Relaxed structures: amorphous SiO2/HfO2 with an oxide layer of 50% Ag and 50% W

Each slab has the added oxide between SiO2 below and HfO2 above. Learned potentials melted, quenched and relaxed it. DFT then relaxed only its middle, for up to 12 steps.

A slab (Ag4Hf24O110Si24W4), relaxed in r2SCAN:
166
Lattice="10.5 0 0 0 10.5 0 0 0 30" pbc="T T F"
O 2.804 2.815 5.447
O 8.186 3.61 5.428
O 5.684 2.677 5.595
O 4.209 0.537 5.658
O 9.304 6.249 5.685
O 7.726 0.898 5.812
O 0.268 4.088 5.768
O 0.856 7.983 5.87
Si 4.201 2.12 6.02
Si 7.235 2.443 6.103
Si 9.264 4.665 6.102
O 8.827 8.846 6.111
O 6.186 9.282 6.091
O 3.549 8.567 6.178
Si 1.425 3.113 6.339
Si 9.853 7.605 6.421
Si 4.667 9.713 6.479
Si 7.643 9.903 6.504
O 0.707 1.694 6.733
Si 2.077 8.446 6.853
O 1.689 9.894 7.458
O 4.124 2.274 7.626
O 7.365 2.613 7.725
O 1.978 3.761 7.724
O 8.797 4.752 7.656
Si 0.971 0.713 8.015
O 10.065 7.369 8.047
O 2.145 7.383 8.086
O 4.688 10.034 8.067
O 7.71 10.076 8.114
Si 2.926 2.761 8.593
Si 7.881 3.848 8.643
O 10.11 0.345 8.778
O 1.993 1.491 9.023
Si 0.854 7.152 9.051
Si 8.672 0.003 9.336
O 6.614 4.517 9.447
O 0.841 5.594 9.609
Si 4.744 10.089 9.658
O 3.478 3.611 9.798
O 8.868 3.631 9.846
O 4.693 1.117 10.224
O 8.494 1.267 10.332
O 8.682 9.265 10.341
O 6.178 6.839 10.387
O 0.822 8.067 10.4
O 3.527 9.291 10.391
O 6.079 9.436 10.351
O 0.45 2.935 10.849
Si 9.341 2.567 10.926
Si 0.708 4.613 10.923
Si 6.302 5.288 10.86
Si 3.515 4.034 11.338
Si 6.222 8.13 11.321
O 4.863 4.87 11.494
O 2.144 4.767 11.722
Si 4.664 1.432 11.823
O 9.951 5.023 11.776
Si 0.727 8.325 12.021
Si 3.643 9.155 12.023
Si 8.647 9.437 11.956
O 7.298 5.242 12.135
O 6.133 1.928 12.237
O 3.638 2.643 12.208
O 7.645 8.112 12.192
O 4.925 8.176 12.33
O 10.218 9.598 12.315
O 8.748 2.532 12.441
O 4.067 0.133 12.604
O 2.225 8.663 12.575
O 7.845 0.056 12.775
O 10.493 7.216 12.892
Si 7.527 1.619 13.033
Hf 8.923 6.011 13.137
Ag 6.124 3.992 14.24
Ag 2.539 1.956 14.333
O 4.537 5.579 14.479
O 7.243 1.995 14.561
O 9.587 4.699 14.572
O 8.081 7.093 14.667
Ag 5.898 7.449 14.765
O 4.43 8.945 15.399
O 0.273 2.181 15.49
O 2.822 3.733 15.708
O 8.504 10.117 15.856
W 9.937 3.645 15.986
W 3.775 5.15 16.048
O 2.899 0.694 16.16
Hf 8.586 8.182 16.212
O 10.432 7.563 16.385
Hf 7.455 1.112 16.528
O 8.373 3.107 16.612
O 2.646 6.4 16.638
O 5.6 0.574 16.673
W 4.035 9.976 16.747
Ag 0.524 0.42 16.947
O 5.199 4.709 17.098
O 0.383 4.519 17.253
O 7.037 7.891 17.368
O 2.633 8.935 17.45
Hf 1.212 7.615 17.831
O 7.985 0.996 18.43
O 0.153 9.336 18.471
O 4.761 9.551 18.642
O 9.745 6.337 18.826
O 4.101 2.99 18.874
O 9.604 3.244 18.983
O 4.44 6.448 18.954
Hf 6.027 7.822 19.064
Hf 5.454 4.466 19.188
O 1.664 6.076 19.232
W 0.167 4.708 19.316
O 6.918 5.97 19.583
O 6.816 3.241 19.908
Hf 8.368 2.075 19.977
O 1.516 3.717 20.024
O 2.155 0.693 20.099
O 7.457 8.396 20.234
O 2.181 8.486 20.262
Hf 0.483 9.828 20.329
Hf 3.736 9.898 20.391
Hf 3.152 2.556 20.45
Hf 3.22 6.586 20.475
Hf 8.563 6.802 20.478
O 9.878 0.965 20.879
O 4.247 4.68 20.89
O 9.827 4.947 20.922
O 4.656 8.095 20.932
O 4.579 1.13 20.974
O 10.044 8.156 20.994
O 3.335 2.888 22.589
O 8.586 2.896 22.592
O 3.341 6.394 22.588
O 8.589 6.393 22.593
O 3.339 9.9 22.592
O 8.59 9.893 22.593
O 0.614 2.894 22.788
O 5.864 2.892 22.786
O 0.616 6.392 22.782
O 5.867 6.394 22.789
O 0.616 9.893 22.79
O 5.868 9.894 22.783
Hf 4.749 1.142 23.076
Hf 10.002 1.143 23.076
Hf 4.753 4.643 23.072
Hf 10 4.643 23.076
Hf 4.754 8.145 23.074
Hf 10.002 8.142 23.076
Hf 2.087 2.892 24.175
Hf 7.335 2.892 24.176
Hf 2.088 6.391 24.171
Hf 7.339 6.392 24.179
Hf 2.088 9.893 24.177
Hf 7.337 9.893 24.176
O 8.629 1.145 24.547
O 3.382 4.642 24.542
O 3.382 8.145 24.543
O 8.632 8.143 24.549
O 0.939 1.143 24.603
O 3.381 1.144 24.552
O 6.188 1.142 24.602
O 0.941 4.645 24.601
O 6.19 4.643 24.6
O 8.631 4.644 24.551
O 0.941 8.14 24.602
O 6.191 8.146 24.604

A slab (Ag4Hf24O110Si24W4), relaxed in r2SCAN:
166
Lattice="10.5 0 0 0 10.5 0 0 0 30" pbc="T T F"
O 7.322 1.73 5.494
O 6.641 9.567 5.574
O 9.236 10.458 5.602
O 0.609 8.67 5.719
O 7.77 4.581 5.811
O 7.495 7.1 5.76
Si 7.697 0.242 6.046
O 1.306 0.767 5.962
O 10.034 6.24 6.025
O 2.22 6.694 6.219
O 4.83 7.526 6.161
Si 6.352 8.117 6.306
Si 0.179 10.134 6.257
O 3.028 2.708 6.433
Si 7.357 3.101 6.4
Si 8.454 5.959 6.402
O 4.219 4.967 6.522
Si 0.727 7.261 6.519
Si 3.73 6.478 6.786
O 5.844 3.1 7.018
Si 1.938 1.7 7.134
Si 4.263 3.494 7.189
O 8.655 2.882 7.329
O 7.672 0.173 7.68
O 0.671 2.4 7.935
O 6.643 8.289 7.888
O 0.143 10.117 7.887
O 8.443 6.073 8.035
O 0.541 7.594 8.12
O 2.887 0.908 8.221
O 3.634 6.554 8.383
Si 9.725 2.888 8.516
Si 7.491 9.409 8.689
O 3.903 3.24 8.781
Si 0.024 8.908 8.968
O 10.012 4.357 9.151
O 8.895 8.877 9.215
Si 8.922 5.522 9.448
Si 3.474 1.817 9.492
O 8.972 2.036 9.679
O 6.442 9.877 9.771
Si 3.724 6.819 9.991
O 7.625 4.944 10.244
O 4.723 1.214 10.411
O 2.158 2.097 10.396
O 9.54 6.641 10.44
O 0.602 9.055 10.43
O 2.715 7.95 10.506
O 5.18 7.302 10.575
O 3.3 5.42 10.755
Si 5.982 0.294 10.977
Si 8.71 1.979 11.274
O 7.379 1.016 11.495
Si 1.433 8.172 11.557
Si 1.312 2.365 11.744
O 7.477 7.974 11.68
O 10.274 1.789 11.794
Si 5.869 8.052 11.845
Si 7.563 4.705 11.855
Si 8.891 7.184 11.852
O 5.472 9.639 12.041
O 8.234 3.276 12.113
O 1.418 3.966 12.065
Si 2.361 5.281 12.064
O 1.507 6.635 12.247
O 6.023 4.888 12.315
O 10.019 8.099 12.527
O 8.463 5.815 12.643
O 1.914 9.293 12.619
O 2.13 1.535 12.855
O 5.436 7.223 13.238
O 3.418 5.099 13.388
Si 1.852 0.097 13.535
W 5.136 5.484 13.913
O 0.548 0.201 14.435
O 3.243 10.444 14.411
Ag 9.857 8.803 14.488
O 6.106 4.067 14.628
O 5.908 0.746 15.08
W 4.318 0.495 15.737
O 5.037 5.963 15.673
O 1.723 8.054 15.662
O 7.805 6.077 15.783
O 6.717 8.629 15.857
W 8.091 7.763 16.34
Ag 0.593 0.854 16.409
Ag 7.662 1.111 16.378
O 3.68 1.954 16.549
Hf 6.485 4.583 16.603
O 9.411 9.113 16.558
O 10.246 6.396 16.791
O 4.226 9.69 16.94
W 1.423 7.128 17.063
O 6.149 2.751 17.196
O 2.589 5.774 17.18
Ag 9.48 2.605 18.124
O 7.929 4.698 18.156
O 8.026 7.687 18.229
O 5.371 4.739 18.356
O 2.645 7.958 18.415
O 0.503 0.313 18.454
O 8.335 0.702 18.476
Hf 4.514 2.555 18.496
O 0.194 4.42 18.619
O 0.198 7.785 18.645
O 5.585 0.673 18.688
Hf 9.433 5.931 18.818
O 5.211 7.783 18.754
Hf 9.417 9.56 18.777
Hf 3.968 6.111 18.879
Hf 4.195 9.67 19.033
O 3.149 1.096 19.113
O 3.113 3.937 19.16
Hf 6.819 4.337 20.049
Hf 1.489 0.709 20.13
Hf 6.994 0.902 20.088
Hf 1.447 4.35 20.143
O 7.931 2.696 20.238
Hf 6.696 7.766 20.154
Hf 1.506 7.873 20.235
O 7.943 9.435 20.196
O 7.947 6.097 20.288
O 2.631 6.173 20.339
O 5.41 2.673 20.402
O 2.707 9.49 20.446
O 0.658 2.513 20.588
O 5.369 6.013 20.595
O 0.125 6.08 20.591
O 0.11 9.545 20.589
O 5.448 9.515 20.643
O 1.339 0.804 22.267
O 6.588 0.804 22.257
O 1.338 4.302 22.264
O 6.586 4.307 22.257
O 1.34 7.808 22.263
O 6.588 7.804 22.255
O 4.061 0.808 22.45
O 4.057 4.305 22.449
O 9.314 0.805 22.457
O 9.312 4.306 22.457
O 4.062 7.806 22.457
O 9.31 7.808 22.452
Hf 5.177 2.557 22.736
Hf 10.429 2.556 22.749
Hf 5.175 6.055 22.739
Hf 10.425 6.058 22.742
Hf 5.177 9.557 22.737
Hf 10.429 9.555 22.748
Hf 2.595 0.805 23.848
Hf 7.841 0.804 23.843
Hf 2.591 4.304 23.847
Hf 7.838 4.305 23.843
Hf 2.591 7.805 23.847
Hf 7.838 7.805 23.842
O 1.296 2.557 24.225
O 6.545 2.558 24.21
O 1.293 6.059 24.215
O 6.541 6.056 24.214
O 1.299 9.554 24.222
O 6.545 9.556 24.211
O 3.74 2.555 24.266
O 8.986 2.555 24.27
O 3.735 6.051 24.267
O 8.983 6.058 24.266
O 3.741 9.559 24.266
O 8.987 9.553 24.27

A slab (Ag4Hf24O110Si24W4), relaxed in r2SCAN:
166
Lattice="10.5 0 0 0 10.5 0 0 0 30" pbc="T T F"
O 2.17 0.05 5.443
O 9.89 1.242 5.402
O 4.675 0.869 5.468
O 7.197 1.579 5.645
O 4.207 8.718 5.805
O 5.341 3.475 5.923
Si 0.76 0.581 6.096
Si 3.661 10.243 6.073
Si 5.706 1.906 6.188
O 4.379 6.017 6.182
O 2.787 3.875 6.285
Si 8.631 1.666 6.396
Si 4.265 4.461 6.637
Si 4.683 7.5 6.795
O 0.191 9.733 6.802
O 1.183 1.843 7.021
O 8.65 3.185 6.985
O 0.354 4.46 6.953
O 6.298 7.531 7.057
Si 1.56 3.396 7.232
O 8.454 5.859 7.36
O 8.646 0.603 7.638
Si 9.352 4.511 7.588
O 3.704 10.429 7.698
O 5.608 1.663 7.805
Si 7.62 7.162 7.944
O 8.622 8.437 7.941
Si 9.533 9.768 7.945
O 3.813 7.754 8.151
O 4.452 4.374 8.262
Si 4.726 0.668 8.728
O 2.054 3.38 8.777
O 9.582 4.357 9.185
Si 3.247 4.315 9.332
O 10.344 9.992 9.343
O 2.565 5.771 9.404
O 7.082 6.865 9.471
O 5.681 10.123 9.504
Si 3.29 7.201 9.574
O 3.823 1.414 9.846
O 2.071 8.018 10.279
O 10.14 6.603 10.498
O 4.593 7.054 10.511
Si 9.716 5.01 10.635
O 3.959 3.985 10.709
Si 6.189 7.108 10.821
Si 0.212 10.328 10.887
Si 5.874 10.051 11.132
O 1.709 0.487 11.167
Si 0.798 7.524 11.205
Si 3.284 0.899 11.291
O 8.323 4.677 11.354
O 9.542 0.78 11.46
O 0.493 4.362 11.454
O 6.457 8.58 11.463
O 6.885 0.673 11.639
O 0.16 8.921 11.703
O 4.336 10.231 11.742
O 6.475 6.085 12.036
Si 3.994 3.696 12.284
O 3.449 2.117 12.396
Si 7.152 4.576 12.544
O 1.3 6.662 12.493
Si 1.217 5.061 12.742
O 5.503 3.982 12.803
W 8.343 1.241 12.887
O 7.69 2.922 12.915
O 2.739 4.534 12.933
Ag 1.336 2.108 13.697
O 9.815 1.454 13.924
O 7.944 5.21 13.896
O 0.188 4.71 13.974
O 7.6 0.189 14.106
Ag 5.879 6.97 14.216
Si 9.276 4.867 14.761
Ag 5.769 0.501 15.098
O 2.662 3.333 15.262
O 3.956 6.849 15.368
O 7.601 8.051 15.434
O 8.96 3.575 15.702
O 9.558 6.116 15.804
O 3.893 0.883 15.978
Ag 9.326 0.756 16.192
W 2.787 2.136 16.508
W 8.757 7.568 16.61
O 6.772 2.205 16.684
O 9.883 8.934 16.731
Si 7.74 3.499 16.791
O 1.156 1.447 16.86
O 7.057 4.974 16.89
O 2.076 8.472 16.89
W 3.348 7.142 16.965
O 1.994 5.819 17.195
O 4.717 8.304 17.6
O 7.685 7.505 18.109
O 3.04 2.791 18.215
O 4.279 5.923 18.233
O 8.304 3.167 18.299
O 10.157 7.032 18.528
Hf 0.864 8.89 18.495
O 7.586 10.456 18.524
O 10.242 0.177 18.671
O 5.087 0.281 18.712
Hf 6.239 5.383 18.706
Hf 6.546 1.746 18.775
O 5.502 3.519 18.828
O 0.35 3.638 18.883
Hf 6.142 8.961 18.907
Hf 1.128 5.555 18.975
Hf 1.121 1.694 19.076
O 2.202 10.328 19.101
O 2.192 7.499 19.36
O 5.92 7.116 19.7
O 7.906 5.287 19.932
Hf 9.147 3.588 20.131
Hf 8.882 0.039 20.181
Hf 3.779 0.268 20.244
Hf 3.899 3.51 20.162
O 2.608 5.104 20.218
Hf 3.947 6.865 20.201
Hf 8.859 7.138 20.205
O 7.833 1.853 20.349
O 7.718 8.829 20.445
O 2.534 1.949 20.517
O 10.301 8.785 20.527
O 4.665 8.928 20.577
O 5.113 1.823 20.685
O 10.32 1.79 20.66
O 5.08 5.149 20.727
O 10.284 5.432 20.674
O 3.888 0.065 22.322
O 9.138 0.062 22.315
O 3.897 3.558 22.321
O 9.148 3.552 22.317
O 3.89 7.067 22.325
O 9.142 7.062 22.318
O 1.166 0.063 22.516
O 6.416 0.061 22.517
O 1.175 3.559 22.509
O 6.425 3.56 22.509
O 1.168 7.061 22.516
O 6.417 7.063 22.519
Hf 0.054 1.811 22.801
Hf 5.304 1.812 22.804
Hf 0.059 5.307 22.8
Hf 5.308 5.309 22.805
Hf 0.053 8.812 22.802
Hf 5.301 8.813 22.81
Hf 2.637 0.063 23.906
Hf 7.889 0.06 23.902
Hf 2.641 3.559 23.903
Hf 7.892 3.557 23.9
Hf 2.639 7.062 23.907
Hf 7.892 7.06 23.902
O 1.489 1.815 24.331
O 3.932 1.812 24.279
O 6.742 1.813 24.33
O 9.182 1.806 24.275
O 1.495 5.309 24.329
O 3.936 5.311 24.274
O 6.747 5.308 24.33
O 9.187 5.306 24.268
O 1.49 8.812 24.329
O 3.93 8.817 24.282
O 6.742 8.811 24.332
O 9.182 8.812 24.273

A slab (Ag4Hf24O110Si24W4), relaxed in r2SCAN:
166
Lattice="10.5 0 0 0 10.5 0 0 0 30" pbc="T T F"
O 2.688 8.373 5.411
O 8.114 7.74 5.508
O 5.634 8.903 5.451
O 8.917 5.226 5.744
O 0.233 7.231 5.733
O 9.83 2.774 5.956
O 2.514 5.866 6.081
Si 4.132 8.754 6.113
O 1.936 1.716 6.232
O 7.098 3.295 6.16
Si 9.237 6.753 6.171
Si 1.753 7.309 6.259
Si 7.04 8.724 6.255
O 4.581 2.198 6.421
O 4.945 4.82 6.402
Si 8.638 3.799 6.457
O 7.721 10.191 6.474
O 3.812 10.216 6.721
O 10.269 0.332 6.827
Si 0.407 1.832 6.783
Si 5.612 3.394 6.825
Si 3.354 1.25 6.933
Si 3.883 5.871 6.976
O 4.424 7.41 7.001
Si 8.854 0.055 7.587
O 9.16 6.843 7.794
O 6.888 8.104 7.777
O 1.863 7.658 7.878
O 8.757 3.938 8.084
O 0.353 2.418 8.321
O 8.46 1.379 8.437
O 5.71 3.415 8.429
O 3.043 1.366 8.501
O 3.432 5.638 8.531
Si 8.254 7.881 8.649
O 9.001 9.326 8.631
Si 9.342 2.672 8.915
Si 2.546 6.866 9.156
Si 5.256 3.571 9.948
O 1.308 6.26 10.02
Si 3.07 1.667 10.059
O 8.016 7.34 10.138
O 3.699 3.163 10.236
O 3.43 7.732 10.239
O 9.27 2.897 10.507
O 5.597 5.058 10.495
O 4.061 0.615 10.781
O 1.629 1.42 10.79
O 6.182 2.526 10.779
O 0.18 8.559 10.761
O 9.152 0.4 11.247
Si 0.726 7.091 11.27
Si 8.423 7.092 11.699
Si 9.192 1.941 11.818
O 9.887 6.352 11.84
Si 9.849 9.538 11.775
Si 3.555 7.723 11.905
Si 5.786 5.49 12.05
O 7.217 6.225 12.331
O 1.978 7.348 12.322
Si 4.114 0.323 12.373
Si 1.29 1.045 12.351
Si 6.284 2.487 12.392
O 4.584 6.538 12.372
O 8.683 8.57 12.386
O 4.079 9.189 12.428
O 0.069 2.085 12.713
O 7.864 2.226 12.706
O 0.582 10.097 12.711
O 5.367 1.236 12.949
O 5.798 4.022 12.866
O 2.745 0.955 13.078
Ag 0.951 7.808 14.64
O 3.442 7.884 14.744
O 3.206 4.307 14.992
O 0.341 4.736 14.999
O 7.998 3.877 15.226
O 9.36 7.037 15.173
O 6.866 8.521 15.184
Ag 5.625 4.297 15.377
Ag 0.702 0.545 15.587
O 9.189 9.884 15.557
Ag 8.39 1.704 15.73
W 1.806 4.451 15.99
W 8.337 8.361 16.021
Hf 9.018 5.158 16.123
O 1.298 2.68 16.398
W 3.509 8.029 16.474
O 1.877 9.192 16.544
O 1.824 6.263 16.554
O 6.213 2.51 16.694
O 4.591 6.579 16.942
O 4.702 9.279 16.922
O 7.72 6.519 16.986
O 10.186 4.704 17.811
O 8.024 8.865 17.836
O 10.355 0.777 18.141
O 2.241 4.309 18.098
O 7.551 1.028 18.235
O 5.044 4.191 18.162
O 7.544 4.196 18.183
O 10.447 7.886 18.156
O 2.346 0.887 18.27
O 5.093 1.021 18.32
Hf 6.165 5.964 18.276
Hf 1.057 2.459 18.437
W 6.203 2.61 18.447
O 2.646 7.82 18.415
Hf 1.13 9.623 18.483
Hf 6.213 9.798 18.48
Hf 1.077 6.232 18.562
O 5.811 7.863 18.845
Hf 8.906 7.968 19.645
Hf 8.929 0.867 19.698
O 9.995 2.722 19.745
Hf 3.618 4.341 19.716
Hf 8.875 4.467 19.693
Hf 3.649 0.898 19.786
O 4.788 5.96 19.949
O 10.031 6.163 19.943
Hf 4.004 7.845 19.893
O 4.823 2.668 19.989
O 7.519 6.151 20.009
O 10.049 9.604 19.97
O 4.806 9.73 20.016
O 7.442 2.635 20.13
O 2.24 2.65 20.161
O 2.246 6.015 20.195
O 2.266 9.664 20.193
O 7.511 9.676 20.171
O 3.384 0.883 21.834
O 8.633 0.885 21.833
O 3.379 4.393 21.832
O 8.63 4.385 21.834
O 3.385 7.885 21.832
O 8.634 7.888 21.831
O 0.857 0.887 22.029
O 6.107 0.885 22.025
O 0.854 4.386 22.029
O 6.104 4.387 22.028
O 0.86 7.888 22.023
O 6.109 7.888 22.031
Hf 1.97 2.637 22.318
Hf 7.221 2.637 22.318
Hf 1.973 6.137 22.316
Hf 7.221 6.137 22.317
Hf 1.976 9.638 22.317
Hf 7.226 9.637 22.319
Hf 4.641 0.885 23.416
Hf 9.888 0.884 23.417
Hf 4.633 4.387 23.415
Hf 9.884 4.385 23.418
Hf 4.638 7.886 23.417
Hf 9.891 7.886 23.413
O 0.534 2.635 23.845
O 3.344 2.642 23.787
O 5.784 2.635 23.841
O 8.593 2.637 23.791
O 0.534 6.137 23.839
O 3.341 6.14 23.792
O 5.783 6.135 23.842
O 8.594 6.139 23.788
O 0.541 9.635 23.84
O 3.349 9.636 23.792
O 5.79 9.638 23.843
O 8.6 9.638 23.791

A slab (Ag4Hf24O110Si24W4), relaxed in r2SCAN:
166
Lattice="10.5 0 0 0 10.5 0 0 0 30" pbc="T T F"
O 8.064 9.692 5.329
O 6.904 7.275 5.57
O 8.141 2.042 5.77
O 1.685 6.778 5.84
O 9.667 7.594 5.844
O 1.143 9.414 5.834
O 4.306 6.373 5.966
Si 8.178 8.204 6.034
O 1.596 1.596 6.147
O 2.412 4.269 6.208
Si 8.206 0.493 6.323
Si 0.683 7.931 6.368
O 10.346 3.455 6.522
Si 2.838 5.842 6.493
Si 5.647 7.048 6.622
Si 0.858 0.258 6.715
O 9.749 0.4 6.838
Si 1.409 3.101 6.781
Si 8.802 3.103 6.847
O 8.108 4.556 7.021
O 6.993 0.261 7.418
O 5.395 8.51 7.351
O 7.948 8.412 7.654
O 6.148 6.028 7.77
O 0.767 7.976 7.998
O 2.857 6.079 8.087
Si 6.639 9.309 8.087
O 8.52 2.298 8.243
O 1.36 10.481 8.238
Si 7.375 5.182 8.339
O 1.627 2.932 8.368
Si 0.899 9.18 9.089
O 6.852 3.969 9.273
O 8.46 5.854 9.371
Si 7.795 2.686 9.589
Si 3.288 5.7 9.648
O 3.552 4.085 9.654
O 6.361 9.422 9.669
Si 2.361 3.006 9.756
O 9.987 9.165 9.864
O 4.613 6.563 9.978
O 2.899 1.52 10.075
O 6.825 1.614 10.265
O 2.029 9.451 10.325
O 9.086 2.82 10.532
O 1.151 3.445 10.768
Si 2.029 0.453 10.977
O 0.484 0.999 11.046
O 2.376 5.867 11.029
Si 8.382 6.006 11.011
Si 10.459 2.504 11.292
O 6.84 6.284 11.332
Si 6.507 9.365 11.294
Si 5.311 6.719 11.442
O 9.458 7.111 11.411
Si 9.589 8.736 11.399
O 8.059 9.231 11.637
Si 6.317 1.698 11.793
O 5.439 8.282 11.85
O 4.904 2.429 11.88
O 8.686 4.792 12.034
O 6.065 0.158 12.202
O 2.696 0.886 12.436
O 4.495 5.821 12.504
O 0.139 9.239 12.462
Si 2.905 5.353 12.56
Si 3.572 2.251 12.747
O 7.371 2.496 12.713
O 2.867 3.687 12.668
O 10.024 2.736 12.86
Si 8.589 3.534 13.013
Ag 1.162 7.66 13.394
O 2.188 5.888 13.877
Ag 0.372 0.423 14.064
O 4.061 1.978 14.294
O 8.316 4.057 14.525
O 9.073 9.441 14.713
Ag 6.076 10.311 15.056
O 2.144 9.96 15.404
O 1.54 1.929 15.584
O 7.291 1.604 15.765
W 3.202 2.16 15.909
O 4.649 8.733 15.909
W 7.536 3.316 16.083
O 3.344 3.907 16.226
W 9.022 9.271 16.404
O 5.973 3.997 16.543
O 2.208 7.458 16.551
W 3.042 9.052 16.571
O 7.325 8.915 16.661
O 4.085 0.859 16.846
O 0.604 4.349 16.944
Hf 2.139 5.455 16.91
O 9.886 7.814 17.094
O 9.47 0.307 17.311
O 8.64 3.58 17.431
Ag 5.659 7.444 17.565
O 2.994 9.651 18.332
O 3.405 5.391 18.458
O 3.517 2.535 18.748
O 1.03 6.015 18.721
O 0.898 2.271 18.776
O 6.048 2.304 18.831
Hf 10.268 4.077 18.762
O 6.118 5.69 18.774
O 5.799 9.621 18.755
Hf 4.612 0.706 18.957
Hf 4.88 4.092 19.117
Hf 10.101 7.45 19.143
O 0.427 9.366 19.117
Hf 10.063 0.791 19.231
O 9.079 5.583 19.528
O 8.25 7.941 19.73
O 9.093 2.664 19.772
O 8.317 0.317 20.108
Hf 2.209 2.438 20.347
Hf 7.252 6.054 20.305
O 3.197 7.681 20.331
Hf 2.099 9.318 20.334
O 3.264 0.56 20.45
Hf 7.297 2.185 20.396
Hf 2.361 5.897 20.352
Hf 6.902 9.335 20.352
O 0.915 4.143 20.664
O 3.563 4.186 20.694
O 6.339 4.098 20.765
O 0.789 0.715 20.875
O 5.896 0.662 20.865
O 0.712 7.519 20.863
O 6.038 7.576 20.928
O 1.97 2.371 22.491
O 7.226 2.368 22.499
O 1.975 5.867 22.49
O 7.226 5.861 22.495
O 1.97 9.364 22.49
O 7.22 9.371 22.497
O 4.696 2.367 22.684
O 9.946 2.371 22.695
O 4.698 5.867 22.692
O 9.947 5.871 22.687
O 4.694 9.37 22.692
O 9.94 9.367 22.682
Hf 0.556 0.617 22.97
Hf 5.811 0.62 22.982
Hf 0.561 4.121 22.976
Hf 5.813 4.117 22.978
Hf 0.56 7.621 22.972
Hf 5.809 7.619 22.978
Hf 3.223 2.367 24.074
Hf 8.474 2.368 24.085
Hf 3.222 5.866 24.078
Hf 8.476 5.868 24.08
Hf 3.22 9.367 24.077
Hf 8.474 9.367 24.079
O 1.923 0.617 24.443
O 1.927 7.619 24.447
O 7.179 7.617 24.449
O 4.365 0.622 24.503
O 7.176 0.622 24.458
O 9.618 0.613 24.498
O 1.925 4.123 24.453
O 4.367 4.113 24.497
O 7.177 4.117 24.456
O 9.62 4.123 24.503
O 4.368 7.617 24.503
O 9.621 7.62 24.5
